Relaxed surfaces of YSi (Cmcm)

Miller indices refer to the conventional cell with roughly a = 4.2 Å, b = 10.5 Å, c = 3.8 Å. A slab's termination, or an adsorbate's site, needn't be the most stable one. Unless it was free, the lattice is the bulk crystal's, which may come from another functional.

A (111) slab (12 Si and 12 Y atoms), relaxed in PBEsol:
24
Lattice="5.6411 0 0 1.5893 5.467 0 0 0 29.9111" pbc="T T F"
Si 5.482 0.256 7.657
Y 1.297 2.836 7.872
Si 4.151 2.095 8.516
Y 4.238 5.033 8.452
Si 5.582 3.004 10.399
Y 5.434 0.089 10.563
Y 2.703 2.208 11.14
Si 4.12 4.764 11.329
Si 3.997 0.197 13.116
Y 5.408 2.748 13.296
Y 2.691 4.861 13.89
Si 2.524 1.946 14.061
Si 3.99 2.847 15.85
Y 5.413 5.399 16.021
Y 1.106 2.045 16.615
Si 2.517 4.596 16.795
Si 2.394 0.029 18.582
Y 3.811 2.586 18.771
Y 6.722 4.704 19.348
Si 0.933 1.79 19.513
Si 2.363 2.698 21.395
Y 3.865 5.228 21.459
Y 5.217 1.957 22.039
Si 6.673 4.537 22.254

A (010) slab (6 Si and 6 Y atoms), relaxed in PBEsol:
12
Lattice="3.8058 0 0 0 4.2344 0 0 0 28.6931" pbc="T T F"
Y 0.951 0 7.729
Si 2.854 2.117 8.306
Si 0.951 2.117 9.919
Y 2.854 0 10.581
Y 0.951 2.117 12.876
Si 2.854 0 13.557
Si 0.951 0 15.136
Y 2.854 2.117 15.817
Y 0.951 0 18.113
Si 2.854 2.117 18.774
Si 0.951 2.117 20.387
Y 2.854 0 20.964

A (001) slab (8 Si and 8 Y atoms), relaxed in PBEsol:
16
Lattice="4.2344 0 0 2.1172 5.2287 0 0 0 28.6202" pbc="T T F"
Si 2.117 0.642 7.592
Y 2.117 3.807 7.608
Y 4.234 1.472 9.504
Si 4.234 4.443 9.514
Y 2.117 3.742 11.436
Si 2.117 0.788 11.45
Y 4.234 1.464 13.346
Si 4.234 4.441 13.352
Si 2.117 0.787 15.268
Y 2.117 3.764 15.274
Y 4.234 1.487 17.184
Si 4.234 4.441 17.17
Si 2.117 0.785 19.107
Y 2.117 3.756 19.116
Y 4.234 1.421 21.013
Si 4.234 4.587 21.028

A (131) slab (14 Si and 14 Y atoms), relaxed in PBEsol:
28
Lattice="5.6933 0 0 0.9693 6.7354 0 0 0 29.2359" pbc="T T F"
Y 3.786 5.696 7.736
Si 1.394 1.498 7.972
Si 0.935 6.282 8.074
Y 4.187 2.017 8.464
Y 1.267 3.869 9.763
Si 4.1 4.359 10.224
Si 5.366 6.49 10.21
Y 1.535 0.307 10.633
Y 4.382 2.072 12.063
Si 2.818 4.717 12.367
Si 1.539 2.618 12.469
Y 5.676 5.231 12.801
Y 1.855 0.286 14.235
Si 5.962 2.938 14.573
Si 4.697 0.808 14.663
Y 3.11 3.46 15.001
Y 5.952 5.251 16.434
Si 3.427 1.128 16.766
Si 3.117 5.764 16.869
Y 0.584 1.674 17.173
Y 3.431 3.439 18.603
Si 6.262 3.991 19.026
Si 1.835 6.122 19.012
Y 4.668 6.613 19.473
Y 0.778 1.729 20.772
Si 5 4.2 21.162
Si 3.571 2.248 21.264
Y 2.149 4.785 21.5

A (151) slab (14 Si and 14 Y atoms), relaxed in PBEsol:
28
Lattice="5.6933 0 0 -2.18 8.7985 0 0 0 26.9127" pbc="T T F"
Y 3.805 3.625 7.812
Si 0.934 4.106 8.221
Si 2.377 6.03 8.586
Y -0.533 6.43 9.194
Y 1.23 1.447 9.359
Si 4.086 1.793 9.906
Si -0.322 3.836 10.376
Y 2.511 4.254 10.915
Y 2.227 7.865 10.937
Si -0.628 8.27 11.493
Si 2.797 1.55 11.991
Y -0.036 1.944 12.547
Y -0.343 5.61 12.729
Si 2.503 6.026 13.263
Si -1.898 8.064 13.65
Y 0.949 8.481 14.184
Y 2.821 3.348 14.365
Si -0.012 3.742 14.922
Si 1.234 5.82 15.42
Y 0.275 1.038 15.998
Y 4.072 6.225 15.976
Si 3.107 1.456 16.537
Si 4.393 3.498 17.007
Y 1.556 3.845 17.554
Y 1.139 7.66 17.718
Si -1.772 8.061 18.326
Si 1.851 1.186 18.692
Y 4.674 1.667 19.1

A (170) slab (16 Si and 16 Y atoms), relaxed in PBEsol:
32
Lattice="3.8058 0 0 0 15.7158 0 0 0 26.6636" pbc="T T F"
Si 0.951 14.265 7.803
Y 2.854 0.736 7.85
Si 0.951 2.51 9.096
Y 0.951 11.621 9.057
Y 2.854 4.689 9.193
Si 2.854 13.798 9.252
Si 0.951 6.478 10.435
Y 2.854 8.728 10.448
Si 2.854 2.006 10.612
Y 0.951 15.53 10.603
Si 0.951 10.513 11.792
Y 0.951 3.758 11.92
Si 2.854 5.97 11.933
Y 2.854 12.744 11.966
Y 0.951 7.757 13.22
Si 2.854 9.975 13.288
Y 2.854 1.001 13.444
Si 0.951 14.498 13.376
Si 0.951 2.788 14.73
Y 2.854 5 14.744
Y 0.951 11.729 14.698
Si 2.854 13.96 14.872
Si 0.951 6.751 16.052
Y 2.854 8.943 16.061
Y 0.951 0.03 16.216
Si 2.854 2.28 16.229
Si 0.951 10.675 17.411
Y 0.951 4.069 17.471
Si 2.854 6.247 17.568
Y 2.854 12.852 17.606
Y 0.951 8.022 18.813
Si 2.854 10.208 18.861

A (110) slab (8 Si and 8 Y atoms), relaxed in PBEsol:
16
Lattice="3.8058 0 0 0 5.6411 0 0 0 29.8976" pbc="T T F"
Y 0.951 4.273 7.831
Si 0.951 1.445 8.664
Si 2.854 0.052 9.382
Y 2.854 2.973 10.47
Y 0.951 0.231 11.566
Si 0.951 3.124 12.693
Si 2.854 1.653 13.285
Y 2.854 4.542 14.4
Y 0.951 1.815 15.497
Si 0.951 4.704 16.613
Si 2.854 3.233 17.205
Y 2.854 0.485 18.332
Y 0.951 3.384 19.428
Si 0.951 0.664 20.516
Si 2.854 4.912 21.233
Y 2.854 2.084 22.067

A (081) slab (18 Si and 18 Y atoms), relaxed in PBEsol:
36
Lattice="4.2344 0 0 2.1172 16.096 0 0 0 27.3486" pbc="T T F"
Y 4.234 0.291 7.752
Si 2.117 2.25 7.88
Y 2.117 12.743 8.985
Si 4.234 14.741 8.956
Y 4.234 2.93 9.766
Si 2.117 0.937 9.874
Si 4.234 11.131 10.141
Y 2.117 9.144 10.17
Si 4.234 13.441 11.055
Y 2.117 15.444 11.119
Si 4.234 7.548 11.342
Y 2.117 5.512 11.361
Si 4.234 9.843 12.255
Y 2.117 11.85 12.292
Y 2.117 1.919 12.633
Si 4.234 3.933 12.556
Si 4.234 6.24 13.447
Y 2.117 8.278 13.476
Si 4.234 0.351 13.902
Y 4.234 14.409 13.873
Y 2.117 4.672 14.715
Si 4.234 2.659 14.792
Y 4.234 10.837 15.056
Si 2.117 12.845 15.094
Y 2.117 1.08 15.988
Si 2.117 15.139 16.006
Y 4.234 7.244 16.23
Si 2.117 9.247 16.294
Si 2.117 11.556 17.207
Y 4.234 13.544 17.179
Si 2.117 5.654 17.475
Y 4.234 3.661 17.583
Si 2.117 7.947 18.393
Y 4.234 9.945 18.363
Si 2.117 4.341 19.469
Y 4.234 6.301 19.597

A (112) slab (14 Si and 14 Y atoms), relaxed in PBEsol:
28
Lattice="5.6411 0 0 -2.4625 8.7236 0 0 0 26.8051" pbc="T T F"
Y -1.093 8.566 7.776
Si 1.806 7.613 8.102
Si 1.429 2.606 8.377
Y 4.237 1.696 8.943
Y 2.86 5.083 9.228
Si 0.1 4.059 9.787
Si 3.107 7.899 10.112
Y 0.245 6.925 10.576
Y 1.381 1.544 11.107
Si 4.112 0.573 11.596
Si 1.532 4.393 11.793
Y 4.293 3.391 12.277
Y 2.962 6.769 12.778
Si 0.064 5.764 13.241
Si -0.064 0.878 13.564
Y 0.217 8.596 14.027
Y 1.348 3.25 14.528
Si 4.11 2.248 15.013
Si 1.529 6.069 15.21
Y -1.381 5.097 15.698
Y 2.933 8.44 16.229
Si 0.072 7.466 16.693
Si -0.1 2.582 17.018
Y 2.781 1.558 17.577
Y 1.404 4.945 17.862
Si 4.212 4.036 18.428
Si 1.372 7.751 18.703
Y -1.369 6.799 19.029

A (130) slab (12 Si and 12 Y atoms), relaxed in PBEsol:
24
Lattice="3.8058 0 0 0 8.2269 0 0 0 29.9857" pbc="T T F"
Si 0.951 5.319 7.752
Y 0.951 2.425 8.075
Y 2.854 7.458 8.426
Si 2.854 4.418 8.969
Si 0.951 0.466 10.287
Y 0.951 5.63 10.786
Y 2.854 2.519 11.164
Si 2.854 7.695 11.537
Si 0.951 3.713 13.044
Y 0.951 0.648 13.421
Y 2.854 5.789 13.858
Si 2.854 2.707 14.266
Si 0.951 6.993 15.72
Y 0.951 3.911 16.128
Y 2.854 0.825 16.564
Si 2.854 5.987 16.942
Si 0.951 2.005 18.449
Y 0.951 7.181 18.821
Y 2.854 4.07 19.2
Si 2.854 1.007 19.698
Si 0.951 5.282 21.017
Y 0.951 2.242 21.559
Y 2.854 7.275 21.911
Si 2.854 4.381 22.234

A (331) slab (18 Si and 18 Y atoms), relaxed in PBEsol:
36
Lattice="5.6411 0 0 1.5893 12.0731 0 0 0 27.2488" pbc="T T F"
Y 1.328 0.604 7.873
Si 4.216 0.331 8.675
Si 1.482 10.37 8.699
Y 1.375 4.244 9.025
Y 4.258 10.132 9.734
Si 4.202 3.991 9.833
Si 5.597 1.968 9.911
Y 1.342 7.946 10.216
Y 2.678 1.603 10.942
Si 5.597 5.569 11.105
Si 4.141 7.567 11.092
Y 7.029 11.529 11.385
Y 2.67 5.188 12.152
Si 5.576 9.169 12.383
Si 4.127 11.164 12.436
Y 5.407 3.062 12.579
Y 2.698 8.804 13.428
Si 4.002 0.7 13.597
Si 2.512 2.671 13.652
Y 5.406 6.64 13.821
Y 1.108 0.308 14.669
Si 3.976 4.279 14.813
Si 2.528 6.274 14.865
Y 5.434 10.255 15.097
Y 1.075 3.914 15.864
Si 2.507 9.875 16.144
Si 3.962 7.876 16.157
Y 3.836 1.767 16.306
Y 1.121 7.497 17.032
Si 0.918 1.402 17.338
Si 3.902 11.452 17.416
Y 3.845 5.311 17.515
Y 6.729 11.199 18.224
Si 0.98 5.073 18.55
Si 2.298 3.04 18.574
Y 5.186 2.766 19.376

A (221) slab (14 Si and 14 Y atoms), relaxed in PBEsol:
28
Lattice="5.6411 0 0 1.5893 8.5639 0 0 0 27.4022" pbc="T T F"
Y 1.327 0.422 7.836
Si 1.477 6.608 8.334
Si 4.217 0.054 8.609
Y 4.257 6.216 9.324
Y 1.332 3.986 9.478
Si 5.615 1.508 10.044
Si 4.134 3.48 10.292
Y 2.683 0.976 11.029
Y 1.391 7.367 11.159
Si 5.573 4.891 11.799
Si 4.125 6.854 12.144
Y 2.692 4.373 12.759
Y 5.405 2.184 12.863
Si 5.592 8.27 13.535
Si 2.512 1.662 13.867
Y 2.698 7.749 14.539
Y 5.412 5.559 14.643
Si 3.978 3.078 15.258
Si 2.53 5.042 15.603
Y 1.072 2.565 16.243
Y 3.831 0.392 16.374
Si 3.969 6.453 17.11
Si 2.489 8.425 17.358
Y 1.13 5.947 17.924
Y 3.846 3.717 18.078
Si 2.298 1.314 18.794
Si 0.985 3.325 19.068
Y 5.187 0.947 19.566

A (113) slab (18 Si and 18 Y atoms), relaxed in PBEsol:
36
Lattice="5.6411 0 0 -0.8733 12.3743 0 0 0 26.4286" pbc="T T F"
Y 0.506 12.035 7.786
Si 3.404 11.029 7.947
Si 1.425 2.331 8.752
Y 4.494 8.407 8.819
Y 4.24 1.342 9.155
Si 1.774 7.296 9.152
Y 2.845 4.652 9.944
Si 4.677 11.069 9.991
Si 0.085 3.583 10.339
Y 1.819 10.014 10.314
Si 3.086 7.354 11.153
Y 1.374 0.9 11.29
Y 0.222 6.311 11.489
Si 3.235 12.248 11.645
Si 1.52 3.632 12.4
Y 4.544 9.567 12.468
Y 4.279 2.578 12.736
Si 1.646 8.521 12.82
Si 4.712 12.27 13.608
Y 2.951 5.839 13.693
Si 0.069 4.785 14.028
Y 1.813 11.224 13.96
Si 3.122 8.543 14.783
Y 1.367 2.106 14.939
Y 0.215 7.517 15.139
Si 4.145 1.063 15.276
Si 1.504 4.834 16.089
Y 4.538 10.777 16.115
Si 1.68 9.722 16.438
Y 4.386 3.765 16.485
Si 5.456 1.121 17.277
Y 2.99 7.075 17.273
Y 2.737 0.01 17.609
Si 0.164 6.086 17.677
Si 2.953 9.762 18.481
Y 0.21 8.756 18.643

A (350) slab (18 Si and 18 Y atoms), relaxed in PBEsol:
36
Lattice="3.8058 0 0 0 18.9239 0 0 0 26.5274" pbc="T T F"
Y 0.951 17.696 7.863
Si 0.951 1.657 8.171
Y 0.951 12.205 9.023
Si 2.854 0.474 9.121
Si 0.951 15.107 9.258
Y 2.854 3.567 9.404
Y 0.951 6.748 9.99
Si 2.854 13.897 10.253
Si 0.951 9.651 10.447
Y 2.854 16.973 10.7
Y 0.951 1.148 11.18
Si 2.854 8.423 11.395
Si 0.951 4.236 11.546
Y 2.854 11.476 11.914
Y 0.951 14.535 12.345
Si 2.854 2.933 12.463
Si 0.951 17.608 12.823
Y 2.854 5.972 12.991
Y 0.951 9.022 13.536
Si 2.854 16.309 13.704
Si 0.951 12.06 14.065
Y 2.854 0.459 14.183
Y 0.951 3.517 14.614
Si 2.854 10.757 14.982
Si 0.951 6.57 15.132
Y 2.854 13.845 15.347
Y 0.951 16.944 15.828
Si 2.854 5.343 16.08
Si 0.951 1.097 16.275
Y 2.854 8.245 16.537
Y 0.951 11.427 17.124
Si 2.854 18.81 17.269
Si 0.951 14.519 17.407
Y 2.854 2.789 17.505
Si 2.854 13.336 18.357
Y 2.854 16.221 18.664
